Relaxed point defects in Cu2GeS3 (Cc)

Each is one defect in a periodic cell, named by the atoms that it adds and removes. Nearby atoms may have rearranged, and its site needn't be the most stable one. Unless it was free, the lattice is the bulk crystal's, which may come from another functional.

P in place of one S atom (Cu16Ge8PS23, charge +1), relaxed in r2SCAN:
48
Lattice="-5.3153 -5.6061 6.089 5.3153 -5.6061 -6.089 7.5296 -5.6061 6.0921" pbc="T T T"
Cu 4.261 -6.556 -3.079
S 6.442 -6.533 -2.264
S 3.26 -4.689 -2.277
S 3.233 -8.402 -2.248
Cu 0.002 -10.265 0.004
Cu 6.429 -10.297 -0.009
Cu 9.643 -8.452 0.005
Cu 3.243 -8.377 0.017
Cu 3.211 -4.701 -0.003
Cu 0.031 -2.861 0.009
Ge 6.521 -6.6 0.104
Ge 0.135 -6.627 0.196
S 8.599 -10.305 0.831
S 2.179 -10.247 0.798
S 5.431 -8.425 0.759
P 2.309 -6.546 0.792
S 5.418 -4.657 0.792
S 2.193 -2.842 0.759
Cu 8.625 -14.002 3.047
Cu 5.425 -8.397 3.041
Cu 2.155 -6.531 3.041
Cu 2.193 -2.796 3.032
Cu 5.375 -12.166 3.066
Ge 2.252 -10.209 3.147
Cu -1.018 -8.422 3.053
Ge 8.639 -10.262 3.193
Ge -0.992 -4.629 3.155
Ge 5.456 -4.616 3.157
S 4.329 -14.028 3.824
S 4.376 -10.261 3.802
S 1.126 -8.385 3.812
S 7.561 -8.422 3.828
S 4.34 -6.553 3.847
S 1.153 -4.656 3.803
S 7.529 -12.18 3.883
S -2.098 -6.553 3.871
Cu 4.313 -10.279 6.089
Cu 1.149 -8.39 6.087
Ge -2.04 -6.603 6.236
Ge 4.421 -6.608 6.22
S 3.323 -12.171 6.844
S 6.555 -6.573 6.839
S 6.462 -14.035 6.874
S 6.459 -10.299 6.917
S 3.297 -8.417 6.864
S 0.108 -6.549 6.868
Cu 3.272 -12.162 9.134
S 2.268 -10.275 9.897

P in place of one S atom (Cu16Ge8PS23, atomic moments summing to 0.8 μB), relaxed in r2SCAN:
48
Lattice="-5.3153 -5.6061 6.089 5.3153 -5.6061 -6.089 7.5296 -5.6061 6.0921" pbc="T T T"
Cu 4.263 -6.546 -3.079
S 3.235 -8.406 -2.275
S 6.44 -6.532 -2.274
S 3.254 -4.672 -2.302
Cu -0.002 -10.262 0.005
Cu 6.423 -10.295 -0.015
Cu 9.64 -8.452 0.003
Cu 3.243 -8.399 -0.003
Cu 3.208 -4.707 -0.018
Cu 0.023 -2.865 0.006
Ge 6.513 -6.603 0.094
Ge 0.153 -6.624 0.168
S 2.194 -2.842 0.74
S 2.175 -10.251 0.783
S 8.593 -10.304 0.811
S 5.426 -8.419 0.754
P 2.316 -6.559 0.782
S 5.415 -4.666 0.786
Cu 8.617 -13.989 3.047
Cu 5.361 -12.148 3.046
Cu -1.023 -8.397 3.044
Cu 5.414 -8.384 3.043
Cu 2.146 -6.53 3.025
Cu 2.189 -2.787 3.021
Ge 2.241 -10.203 3.135
Ge -0.994 -4.624 3.132
Ge 5.452 -4.608 3.149
Ge 8.64 -10.253 3.171
S 4.331 -14.022 3.812
S 4.361 -10.253 3.79
S 1.122 -8.395 3.813
S 7.561 -8.421 3.815
S -2.106 -6.543 3.849
S 4.336 -6.539 3.842
S 1.14 -4.648 3.79
S 7.52 -12.158 3.85
Cu 4.307 -10.28 6.084
Cu 1.147 -8.409 6.088
Ge -2.043 -6.604 6.217
Ge 4.421 -6.603 6.207
S 3.314 -12.171 6.827
S 0.099 -6.555 6.844
S 6.55 -6.572 6.828
S 6.47 -14.014 6.856
S 6.459 -10.308 6.895
S 3.303 -8.407 6.856
Cu 3.262 -12.15 9.122
S 2.261 -10.265 9.886

P in place of one S atom (Cu32Ge16PS47, charge -1), relaxed in r2SCAN:
96
Lattice="12.8448 0 0.0032 -4.2081 0 12.1795 6.4224 -11.2122 0.0016" pbc="T T T"
Cu 6.446 -10.271 0.022
Cu 12.831 -10.275 0.011
Cu 9.672 -8.441 0.01
Cu 3.226 -4.66 0.006
Cu 12.892 -2.811 0.011
Ge 6.525 -6.598 0.12
Ge 12.955 -6.583 0.128
Ge 9.723 -0.987 0.123
Ge 3.266 -0.902 0.173
P 8.546 -10.21 0.736
S 14.995 -10.294 0.815
S 5.375 -8.373 0.77
S 11.82 -8.368 0.769
S 15.077 -6.559 0.764
S 8.647 -6.53 0.758
S 5.376 -4.696 0.81
S 11.799 -4.674 0.814
S 2.202 -2.779 0.757
S 8.594 -2.775 0.771
S 5.425 -0.976 0.75
S 11.84 -0.942 0.767
Ge 8.687 -10.216 3.034
Cu 5.431 -8.389 3.044
Cu 11.814 -8.4 3.048
Cu 8.58 -6.564 3.045
Cu 15.011 -6.548 3.05
Cu 2.186 -2.754 3.03
Cu 8.611 -2.771 3.046
Cu 5.356 -0.937 3.032
Cu 11.804 -0.945 3.054
Ge 15.105 -10.232 3.159
Ge 5.468 -4.624 3.16
Ge 11.891 -4.625 3.16
S 10.781 -10.266 3.826
S 17.224 -10.261 3.814
S 7.569 -8.453 3.834
S 13.977 -8.44 3.807
S 7.59 -4.658 3.806
S 14.012 -4.651 3.806
S 4.338 -2.834 3.811
S 10.762 -2.835 3.818
S 4.326 -6.534 3.855
S 10.74 -6.531 3.855
S 1.115 -0.906 3.864
S 7.52 -0.919 3.851
Cu 4.324 -10.266 6.096
Cu 10.73 -10.265 6.092
Cu 7.565 -8.446 6.1
Cu 13.984 -8.443 6.082
Cu 1.111 -4.66 6.089
Cu 7.535 -4.658 6.092
Cu 4.348 -2.827 6.084
Cu 10.776 -2.82 6.094
Ge 4.419 -6.59 6.202
Ge 10.836 -6.59 6.204
Ge 1.2 -0.984 6.186
Ge 7.624 -0.976 6.197
S 6.48 -10.294 6.907
S 12.888 -10.29 6.889
S 3.288 -8.378 6.863
S 9.712 -8.376 6.872
S 6.537 -6.552 6.853
S 12.959 -6.559 6.85
S 3.27 -4.685 6.895
S 9.693 -4.681 6.901
S 0.081 -2.774 6.863
S 6.503 -2.768 6.857
S 3.316 -0.951 6.857
S 9.741 -0.944 6.86
Cu 3.3 -8.398 9.142
Cu 9.714 -8.385 9.145
Cu 12.906 -6.553 9.136
Cu 6.493 -6.545 9.137
Cu 0.09 -2.775 9.141
Cu 6.516 -2.762 9.132
Cu 3.265 -0.945 9.139
Cu 9.704 -0.94 9.149
Ge 12.994 -10.233 9.241
Ge 3.367 -4.629 9.245
Ge 6.561 -10.242 9.256
Ge 9.79 -4.62 9.252
S 8.686 -10.265 9.903
S 15.103 -10.269 9.912
S 5.459 -8.427 9.892
S 11.871 -8.44 9.9
S 2.22 -6.531 9.946
S 5.49 -4.65 9.891
S 11.91 -4.66 9.901
S 2.241 -2.84 9.901
S 8.664 -2.829 9.91
S 8.648 -6.52 9.952
S -0.984 -0.926 9.958
S 5.423 -0.918 9.951
Cu 11.869 -8.452 12.171
Cu 5.437 -4.642 12.176
Cu 2.236 -2.852 12.171

One interstitial H atom (Cu16Ge8HS24, charge +1), relaxed in r2SCAN:
49
Lattice="-5.3153 -5.6061 6.089 5.3153 -5.6061 -6.089 7.5296 -5.6061 6.0921" pbc="T T T"
Cu 7.525 -8.314 -3.069
Cu 4.263 -6.518 -3.045
S 3.234 -8.396 -2.312
S 6.427 -6.503 -2.259
S 3.25 -4.635 -2.323
Cu 6.44 -10.26 -0.042
Cu 3.276 -8.47 -0.04
Cu 9.635 -8.435 -0.002
Cu 3.241 -4.587 -0.036
Cu 0.028 -2.807 -0.025
Ge 6.511 -6.568 0.098
S 2.192 -6.537 0.495
S 5.41 -8.384 0.742
S 2.183 -2.758 0.747
S 2.164 -10.267 0.79
S 8.59 -10.278 0.794
S 5.385 -4.651 0.794
H 1.971 -6.587 1.872
Cu 8.607 -13.977 3.041
Cu 5.345 -12.122 3.017
Cu 5.406 -8.37 3.014
Cu -1.079 -8.347 3.008
Ge 2.258 -10.212 3.143
Ge 8.651 -10.184 3.138
Ge -0.997 -4.612 3.138
Ge 5.451 -4.575 3.154
S 4.335 -13.99 3.808
S 7.517 -12.131 3.796
S 4.373 -10.229 3.789
S 1.071 -8.432 3.785
S 7.547 -8.385 3.796
S -2.12 -6.517 3.824
Cu 2.149 -6.519 3.764
S 1.149 -4.572 3.754
S 4.381 -6.533 3.886
Cu 7.528 -15.874 6.084
Ge 7.457 -12.178 6.11
Cu 4.298 -10.255 6.083
Cu 1.137 -8.393 6.069
Ge -2.018 -6.567 6.18
Ge 4.436 -6.589 6.245
S 6.485 -14.016 6.835
S 3.316 -12.149 6.827
S 0.101 -6.524 6.821
S 6.466 -10.233 6.866
S 3.287 -8.385 6.852
S 6.559 -6.544 6.855
Cu 3.246 -12.123 9.113
S 2.259 -10.24 9.88

One interstitial H atom (Cu16Ge8HS24, charge -1), loosely relaxed in r2SCAN:
49
Lattice="-5.3153 -5.6061 6.089 5.3153 -5.6061 -6.089 7.5296 -5.6061 6.0921" pbc="T T T"
H 6.195 -6.643 -4.517
Cu 7.505 -8.376 -3.021
Cu 4.205 -6.559 -2.865
S 3.14 -8.437 -2.301
S 3.184 -4.656 -2.333
S 6.448 -6.542 -2.13
Cu 3.234 -4.792 -0.059
Cu 6.363 -10.269 -0.006
Cu 0.092 -10.24 -0.002
Cu 9.638 -8.505 0.042
Cu 3.264 -8.382 -0.041
Cu 0.131 -2.95 0.001
Ge 0.022 -6.618 0.077
Ge 6.562 -6.601 0.195
S 2.143 -6.584 0.735
S 8.49 -10.299 0.823
S 2.294 -10.235 0.803
S 5.393 -8.387 0.775
S 5.378 -4.71 0.8
S 2.328 -2.907 0.764
S -0.385 -0.989 1.04
Cu 5.315 -12.171 3.044
Cu -1.062 -8.405 3.033
Cu 2.049 -6.532 3.016
Ge 8.579 -10.225 3.096
Cu 5.352 -8.382 3.067
Ge -1.016 -4.615 3.147
Ge 2.239 -10.218 3.177
Ge 5.368 -4.693 3.158
S 4.205 -6.548 3.739
S 4.33 -14.056 3.841
S 7.487 -12.166 3.825
S 4.357 -10.274 3.824
S 1.083 -8.429 3.799
S -2.113 -6.556 3.847
S 1.105 -4.638 3.791
S 7.502 -8.431 3.853
Cu 4.292 -10.242 6.123
Cu 1.08 -8.457 6.07
Ge 4.553 -6.661 6.237
Ge -1.998 -6.628 6.207
S 6.494 -14.054 6.844
S 3.2 -8.41 6.844
S 0.114 -6.569 6.838
S 3.367 -12.184 6.89
S 6.459 -10.29 6.885
Cu 3.191 -8.428 9.109
Cu 3.242 -12.18 9.176
S 2.187 -10.311 9.903

One interstitial H atom (Cu16Ge8HS24, charge -3), loosely relaxed in r2SCAN:
49
Lattice="-5.3153 -5.6061 6.089 5.3153 -5.6061 -6.089 7.5296 -5.6061 6.0921" pbc="T T T"
Cu 7.455 -8.387 -3.005
Cu 4.238 -6.535 -3.041
S 3.263 -8.439 -2.272
S 6.413 -6.506 -2.262
S 3.276 -4.618 -2.289
Cu 3.236 -8.469 0.017
Cu 3.152 -4.617 0.003
Cu 0.207 -2.704 -0.02
Cu 0.15 -10.294 0.137
Cu 6.493 -10.326 0.065
Ge 6.477 -6.622 0.062
Ge 0.145 -6.55 0.124
S 5.413 -8.441 0.732
S 8.666 -10.275 0.841
S 2.253 -6.561 0.771
S 5.307 -4.713 0.78
S 2.294 -2.723 0.838
S 2.25 -10.274 0.983
Cu -0.949 -8.407 2.97
Cu 5.415 -8.34 3.01
Ge -1.028 -4.679 3.037
Ge 8.688 -10.173 3.112
Cu 2.157 -6.489 3.062
Ge 5.429 -4.62 3.145
Cu 5.352 -12.156 3.233
Ge 2.221 -10.13 3.218
S -2.183 -6.54 3.157
Cu 8.601 -13.996 3.271
S 4.31 -14.046 3.846
S 4.378 -10.194 3.824
S 7.562 -8.386 3.797
S 4.349 -6.48 3.76
S 1.074 -4.664 3.832
S 7.577 -12.108 3.899
S 1.11 -8.327 3.911
Ge -1.794 -6.514 6.033
Cu 4.455 -14.095 6.109
Cu 4.48 -10.326 6.061
Cu 1.048 -8.409 6.15
Ge 4.428 -6.831 6.247
S 3.302 -12.256 6.707
S 6.611 -14.022 6.758
S 6.624 -10.155 6.775
S 6.608 -6.528 6.868
S 0.284 -6.552 7.099
S 3.037 -8.975 7.152
H 2.436 -10.085 7.688
Cu 3.086 -12.1 8.984
S 2.207 -10.333 10.03

One interstitial H atom (Cu16Ge8HS24, charge -2, atomic moments summing to 0.8 μB), loosely relaxed in r2SCAN:
49
Lattice="-5.3153 -5.6061 6.089 5.3153 -5.6061 -6.089 7.5296 -5.6061 6.0921" pbc="T T T"
S 4.987 -6.534 -5.01
H 6.259 -6.528 -4.493
Cu 7.493 -8.365 -3
Cu 4.226 -6.53 -2.842
S 3.141 -8.422 -2.415
S 3.186 -4.644 -2.316
S 6.391 -6.62 -1.983
Cu 3.36 -8.292 -0.168
Cu 0.109 -10.233 -0.059
Cu 6.353 -10.281 -0.001
Cu 3.203 -4.757 -0.036
Cu 9.633 -8.51 0.052
Ge 0.034 -6.625 0.079
Cu 0.149 -2.906 0.051
Ge 6.534 -6.675 0.254
S 2.34 -10.185 0.465
S 2.161 -6.593 0.726
S 8.488 -10.306 0.837
S 5.359 -4.742 0.82
S 2.346 -2.847 0.775
S 5.366 -8.441 0.873
Cu 5.29 -12.154 3.049
Cu -1 -8.439 3.012
Cu 2.058 -6.561 3.013
Ge 2.198 -10.29 3.089
Ge 8.58 -10.22 3.115
Ge -1.008 -4.621 3.13
Cu 5.334 -8.409 3.156
Ge 5.339 -4.7 3.156
S 4.324 -14.053 3.847
S 7.482 -12.168 3.827
S 1.099 -8.434 3.837
S -2.086 -6.591 3.771
S 4.199 -6.555 3.784
S 1.105 -4.652 3.794
S 4.337 -10.289 3.886
S 7.507 -8.429 3.889
Cu 1.038 -8.479 6.096
Ge -2.007 -6.565 6.122
Cu 4.285 -10.237 6.165
Ge 4.559 -6.681 6.277
S 6.505 -14.067 6.822
S 3.17 -8.409 6.843
S 0.084 -6.575 6.842
S 3.356 -12.197 6.909
S 6.475 -10.28 6.88
Cu 3.154 -8.434 9.104
Cu 3.246 -12.193 9.185
S 2.162 -10.325 9.867

One interstitial H atom (Cu16Ge8HS24, atomic moments summing to 0.8 μB), loosely relaxed in r2SCAN:
49
Lattice="-5.3153 -5.6061 6.089 5.3153 -5.6061 -6.089 7.5296 -5.6061 6.0921" pbc="T T T"
Cu 4.227 -6.517 -3.058
Cu 7.459 -8.294 -3.006
S 3.207 -8.403 -2.369
S 3.254 -4.624 -2.312
S 6.316 -6.551 -2.11
Cu 3.263 -8.352 -0.103
Cu 6.404 -10.191 -0.026
Cu 9.628 -8.413 0.017
Cu 3.148 -4.589 -0.027
Cu 0.01 -2.811 0.023
Ge 0.073 -6.577 0.082
Ge 6.442 -6.611 0.158
S 2.135 -10.2 0.49
S 2.205 -6.517 0.697
S 8.551 -10.246 0.808
S 5.334 -8.396 0.843
S 5.295 -4.668 0.842
S 2.166 -2.723 0.784
Cu 5.372 -12.124 3.038
Ge 2.4 -10.457 2.981
Cu -1.027 -8.386 2.993
Cu 2.179 -6.468 2.979
Cu 5.41 -8.349 3.114
Ge -0.965 -4.599 3.134
Ge 8.651 -10.181 3.165
Ge 5.379 -4.584 3.186
S 1.188 -8.433 3.52
S 4.305 -13.965 3.825
S 7.556 -12.13 3.823
S 7.566 -8.374 3.838
S -2.088 -6.542 3.77
S 1.157 -4.62 3.781
S 4.476 -10.23 3.894
S 4.298 -6.519 3.861
H 1.345 -8.604 4.884
Cu 7.471 -15.877 6.027
Cu 4.31 -10.319 6.135
Ge -2.092 -6.529 6.109
Ge 4.374 -6.545 6.212
S 6.491 -13.994 6.81
Cu 1.1 -8.352 6.8
S 3.302 -8.409 6.816
S 6.503 -6.529 6.831
S 0.028 -6.44 6.823
S 3.263 -12.162 6.866
S 6.486 -10.27 6.887
Cu 3.25 -12.115 9.147
Cu 3.248 -8.394 9.087
S 2.205 -10.244 9.845

One interstitial B atom (BCu16Ge8S24, charge +3), loosely relaxed in r2SCAN:
49
Lattice="-5.3153 -5.6061 6.089 5.3153 -5.6061 -6.089 7.5296 -5.6061 6.0921" pbc="T T T"
Cu 4.246 -6.532 -3.043
Cu 7.419 -8.471 -2.747
S 3.237 -8.393 -2.276
S 6.405 -6.551 -2.265
S 3.268 -4.656 -2.266
Cu 6.603 -10.003 -0.087
Cu 3.244 -8.406 -0.013
Cu 3.228 -4.731 -0.018
Ge 6.534 -6.692 0.061
Ge 0.083 -6.624 0.13
Cu 9.679 -8.427 0.526
S 8.594 -10.316 0.849
S 2.118 -10.197 0.774
S 5.369 -8.41 0.817
S 2.197 -6.557 0.768
S 5.407 -4.817 0.768
S 2.576 -2.717 0.923
Cu 8.636 -14.003 3.05
Cu -1.023 -8.431 3.003
Cu 2.153 -6.632 3.031
Cu 5.463 -8.342 3.098
Ge 5.575 -4.847 3.074
Ge -0.974 -4.562 3.115
Cu 5.449 -11.984 3.222
Ge 2.229 -10.231 3.167
Ge 8.673 -10.236 3.207
S 4.438 -14.057 3.5
S -2.083 -6.538 3.695
S 4.354 -10.179 3.794
S 1.097 -8.445 3.825
S 7.624 -8.372 3.801
S 1.13 -4.788 3.832
S 7.584 -12.167 3.875
S 4.292 -6.562 3.863
Cu 7.106 -8.497 5.916
Cu 7.52 -15.956 6.03
Ge -2.114 -6.361 5.954
Cu 4.311 -10.188 6.077
Cu 1.106 -8.549 6.099
Ge 4.402 -6.608 6.223
S 3.339 -12.118 6.743
S 6.54 -14.081 6.819
S 6.457 -10.33 6.891
S 3.252 -8.383 6.874
S -0.02 -6.721 6.914
S 6.532 -6.581 6.859
B -1.141 -7.889 7.847
Cu 3.298 -12.139 9.011
S 2.332 -10.294 9.862

One interstitial B atom (BCu16Ge8S24, charge +1), loosely relaxed in r2SCAN:
49
Lattice="-5.3153 -5.6061 6.089 5.3153 -5.6061 -6.089 7.5296 -5.6061 6.0921" pbc="T T T"
Cu 4.274 -6.557 -3.029
Cu 7.454 -8.326 -2.943
S 3.198 -8.432 -2.292
S 3.216 -4.667 -2.324
S 6.419 -6.494 -2.084
Cu 2.881 -4.592 -0.089
Cu 0.062 -2.788 -0.056
Cu 6.377 -10.217 0.024
Cu 9.681 -8.525 -0.014
Cu 3.169 -8.419 -0.039
Ge 0.089 -6.614 0.121
Ge 6.229 -6.414 0.284
Cu 0.076 -10.357 0.558
S 5.002 -4.499 0.69
S 8.536 -10.258 0.795
S 5.3 -8.368 0.758
S 2.186 -6.555 0.758
S 2.241 -10.26 0.904
S 2.118 -2.691 0.865
Cu -1.012 -8.428 3.017
Cu 5.304 -8.383 3.023
Cu 2.126 -6.52 3.044
Ge 5.246 -4.581 2.964
Cu 5.368 -12.129 3.106
Ge 8.629 -10.287 3.137
Ge -0.948 -4.609 3.18
Ge 2.244 -10.212 3.265
S 4.332 -13.993 3.843
S 7.469 -8.511 3.798
S 1.111 -8.394 3.816
S 4.296 -6.519 3.801
S 1.163 -4.638 3.842
S 7.531 -12.207 3.855
S 4.372 -10.262 3.877
S -1.98 -6.566 3.98
Cu 4.472 -10.105 6.142
Cu 1.052 -8.423 6.074
Ge 4.372 -6.518 6.145
Ge -1.966 -6.578 6.314
S 6.549 -14.072 6.815
S 3.259 -8.326 6.762
S 6.495 -6.594 6.826
S 6.634 -10.226 6.92
S 0.15 -6.519 6.925
S 4.032 -12.138 7.071
B 2.472 -11.494 7.582
Cu 3.325 -8.351 9.024
S 2.246 -10.435 9.127
Cu 3.455 -12.429 9.309

One interstitial B atom (BCu16Ge8S24, charge +2, atomic moments summing to 0.8 μB), loosely relaxed in r2SCAN:
49
Lattice="-5.3153 -5.6061 6.089 5.3153 -5.6061 -6.089 7.5296 -5.6061 6.0921" pbc="T T T"
Cu 4.222 -6.584 -3.011
Cu 7.372 -8.468 -2.798
S 3.281 -4.666 -2.271
S 3.234 -8.457 -2.239
S 6.389 -6.544 -2.248
Cu 6.568 -10.06 -0.077
Cu 3.221 -8.435 0.031
Cu 3.223 -4.682 -0.011
Ge 6.506 -6.703 0.061
Ge 0.1 -6.617 0.129
Cu 9.674 -8.434 0.444
S 8.591 -10.315 0.834
S 5.363 -8.433 0.827
S 2.208 -6.535 0.777
S 5.4 -4.821 0.78
S 2.043 -10.144 0.937
S 2.596 -2.644 0.91
Cu -0.97 -8.503 2.915
Cu 2.146 -6.627 3.045
Cu 8.637 -13.997 3.077
Cu 5.444 -8.345 3.113
Ge 5.563 -4.819 3.088
Ge -1.009 -4.635 3.084
Ge 2.201 -10.192 3.209
Ge 8.687 -10.225 3.2
Cu 5.459 -11.985 3.258
S 4.404 -14.05 3.516
S -2.064 -6.619 3.475
S 4.34 -10.184 3.826
S 7.628 -8.354 3.759
S 1.098 -4.785 3.826
S 7.6 -12.152 3.886
S 1.075 -8.416 3.897
S 4.29 -6.557 3.878
Cu 7.117 -8.462 5.873
Ge -2.028 -6.222 5.88
Cu 7.525 -15.994 6.033
Cu 4.336 -10.209 6.102
Cu 1.145 -8.564 6.148
Ge 4.4 -6.618 6.233
S 6.538 -14.088 6.739
S 3.316 -12.133 6.71
S 6.497 -10.299 6.855
S 3.284 -8.403 6.9
S 6.524 -6.59 6.883
S 0.074 -6.744 7.009
B -1.146 -7.844 7.852
Cu 3.303 -12.112 8.967
S 2.337 -10.303 9.865

One interstitial Cl atom (ClCu16Ge8S24, charge -1), loosely relaxed in r2SCAN:
49
Lattice="-5.3153 -5.6061 6.089 5.3153 -5.6061 -6.089 7.5296 -5.6061 6.0921" pbc="T T T"
Cu 7.666 -8.185 -3.102
Cu 4.245 -6.647 -3.054
S 6.403 -6.519 -2.299
S 3.252 -4.754 -2.283
S 3.317 -8.528 -2.212
Cu 6.741 -9.989 -0.186
Ge 6.454 -6.642 0.046
Cu 3.2 -4.724 -0.01
Cu 3.219 -8.486 0.054
Cu 0.028 -2.961 0.113
Cu 9.606 -8.521 0.336
Ge 0.119 -6.605 0.274
S 5.372 -4.784 0.688
S 2.056 -10.28 0.789
S 5.412 -8.428 0.769
S 2.265 -6.603 0.83
S 2.237 -2.82 0.753
S 8.594 -10.43 0.944
Cu 5.397 -8.315 3.03
Cu 8.716 -14.043 3.105
Ge 2.191 -10.193 3.132
Cu -1.121 -8.411 3.129
Cu 2.251 -6.521 3.12
Ge 5.416 -4.388 3.097
Ge 8.631 -10.311 3.273
S -2.478 -6.646 3.621
Ge -0.867 -4.857 3.607
S 1.389 -4.493 3.613
Cu 5.351 -12.138 3.728
S 4.337 -10.2 3.753
S 1.104 -8.362 3.801
S 7.488 -8.512 3.904
S 4.401 -6.468 3.859
S 7.61 -12.232 4.04
S 4.232 -14.04 4.189
S -0.221 -5.909 5.601
Ge -2.278 -6.588 5.934
Cu 4.452 -10.403 6.046
Cu 1.454 -8.765 5.95
Cu 7.439 -15.89 6.073
Ge 4.474 -6.667 6.183
S 3.238 -12.172 6.814
S 6.514 -14.038 6.944
S 3.486 -8.513 6.881
S 6.577 -6.614 6.851
S 6.522 -10.389 7.05
Cl 0.423 -7.601 7.743
Cu 2.923 -12.193 9.051
S 2.2 -10.228 9.877

One interstitial Cl atom (ClCu16Ge8S24, charge +1), loosely relaxed in r2SCAN:
49
Lattice="-5.3153 -5.6061 6.089 5.3153 -5.6061 -6.089 7.5296 -5.6061 6.0921" pbc="T T T"
Cu 4.201 -6.588 -3.128
S 3.315 -4.634 -2.365
S 3.236 -8.428 -2.262
S 6.311 -6.397 -2.209
Cu 3.222 -4.67 -0.094
Cu 0.071 -10.267 -0.006
Cu 6.385 -10.246 -0.037
Cu 3.237 -8.428 0.019
Ge 0.134 -6.561 0.109
Ge 6.483 -6.583 0.121
S 2.038 -2.808 0.48
S 2.252 -6.526 0.74
S 2.198 -10.277 0.818
S 8.558 -10.259 0.789
S 5.385 -8.389 0.761
S 5.389 -4.662 0.851
Cu 1.204 -2.665 2.625
Cl 3.513 -2.741 2.675
Cu 8.664 -13.994 3.037
Cu 5.615 -11.905 2.987
Cu 5.342 -8.34 3.03
Cu 2.18 -6.466 3.013
Ge 8.71 -10.17 3.137
Cu -0.904 -8.379 3.075
Ge -1.046 -4.659 3.139
Ge 2.263 -10.195 3.165
Ge 5.709 -4.711 3.219
S 7.688 -12.1 3.838
S 4.389 -10.245 3.809
S 7.508 -8.424 3.767
S 1.219 -8.349 3.82
S -2.069 -6.592 3.829
S 4.332 -6.474 3.843
S 1.064 -4.636 3.753
S 5.064 -13.957 4.168
Cu 7.368 -8.453 6.039
Cu 4.277 -10.249 6.087
Cu 1.124 -8.448 6.094
Ge -2.019 -6.578 6.166
Ge 4.366 -6.569 6.192
Cu 4.405 -14.029 6.308
S 3.302 -12.144 6.824
S 0.127 -6.547 6.805
S 6.496 -6.514 6.79
S 6.611 -14.006 6.895
S 6.428 -10.315 6.88
S 3.284 -8.381 6.858
Cu 3.324 -12.255 9.097
S 2.5 -10.336 9.902

One interstitial Cl atom (ClCu16Ge8S24, atomic moments summing to 0.8 μB), loosely relaxed in r2SCAN:
49
Lattice="-5.3153 -5.6061 6.089 5.3153 -5.6061 -6.089 7.5296 -5.6061 6.0921" pbc="T T T"
Cu 4.21 -6.576 -3.119
S 3.296 -4.633 -2.398
S 3.266 -8.417 -2.259
S 6.35 -6.445 -2.29
Cu 3.211 -4.691 -0.138
Cu 6.374 -10.234 -0.041
Cu 3.231 -8.439 0.019
Cu 0.044 -10.293 0.093
Ge 0.121 -6.566 0.108
Ge 6.437 -6.553 0.051
Cu 9.66 -8.398 0.286
S 2.047 -2.826 0.453
S 5.367 -4.657 0.596
S 2.243 -6.528 0.727
S 2.206 -10.289 0.828
S 8.538 -10.268 0.787
S 5.382 -8.374 0.758
Cu 1.281 -2.706 2.588
Cl 3.596 -2.787 2.732
Cu 5.616 -11.906 2.995
Cu 5.335 -8.315 3.039
Cu 2.198 -6.458 3.003
Cu 8.677 -13.995 3.075
Ge 8.692 -10.162 3.12
Cu -0.906 -8.382 3.081
Ge -1.041 -4.657 3.142
Ge 2.278 -10.206 3.159
Ge 5.792 -4.671 3.214
S 1.071 -4.643 3.745
S 7.695 -12.095 3.838
S 4.392 -10.237 3.815
S 1.23 -8.352 3.765
S 7.5 -8.412 3.76
S -2.061 -6.596 3.827
S 4.306 -6.489 3.912
S 5.079 -13.908 4.272
Cu 7.367 -8.458 6.039
Cu 1.142 -8.41 6.038
Cu 4.266 -10.25 6.091
Ge -2.018 -6.598 6.172
Ge 4.327 -6.604 6.186
S 3.237 -12.113 6.839
S 0.126 -6.541 6.813
S 6.458 -6.546 6.802
S 6.583 -14.005 6.901
S 6.419 -10.315 6.881
S 3.255 -8.403 6.904
Cu 3.307 -12.222 9.118
S 2.584 -10.314 10.038

One interstitial Be atom (BeCu16Ge8S24, charge +2), loosely relaxed in r2SCAN:
49
Lattice="-5.3153 -5.6061 6.089 5.3153 -5.6061 -6.089 7.5296 -5.6061 6.0921" pbc="T T T"
Cu 7.511 -8.35 -3.048
Cu 4.347 -6.553 -3.004
S 3.358 -4.648 -2.28
S 3.256 -8.371 -2.234
S 6.486 -6.504 -2.196
Be 0.536 -2.176 -0.268
Cu 0.056 -10.288 0.047
Cu 3.288 -8.384 0.049
Cu 3.228 -4.632 0.005
Cu 6.489 -10.207 0.056
Ge 0.135 -6.631 0.156
Ge 6.515 -6.56 0.168
S 2.216 -2.69 0.726
S 2.214 -10.222 0.849
S 5.431 -8.371 0.843
S 2.249 -6.513 0.789
S 5.39 -4.626 0.835
S 8.643 -10.216 0.875
Cu 8.64 -13.942 3.104
Cu 5.391 -12.106 3.087
Cu -0.979 -8.349 3.077
Cu 5.367 -8.309 3.123
Cu 2.149 -6.489 3.068
Ge 8.764 -10.272 3.224
Ge 2.249 -10.163 3.213
Ge -0.927 -4.558 3.232
Ge 5.464 -4.529 3.177
S 4.332 -13.956 3.837
S 1.196 -4.597 3.846
S 7.547 -12.117 3.892
S 4.387 -10.235 3.851
S 1.158 -8.355 3.861
S 7.629 -8.345 3.867
S -2.035 -6.498 3.889
S 4.315 -6.451 3.863
Cu 6.046 -8.704 5.556
Cu 4.379 -13.99 6.119
Cu 1.156 -8.404 6.127
Cu 4.256 -10.282 6.155
Ge -1.905 -6.461 6.22
Ge 4.364 -6.549 6.193
S 6.598 -6.63 6.837
S 6.534 -14.026 6.895
S 3.317 -12.157 6.929
S 3.307 -8.368 6.914
S 0.187 -6.504 6.894
S 6.49 -10.387 6.999
Cu 3.316 -12.033 9.219
S 2.268 -10.19 9.938
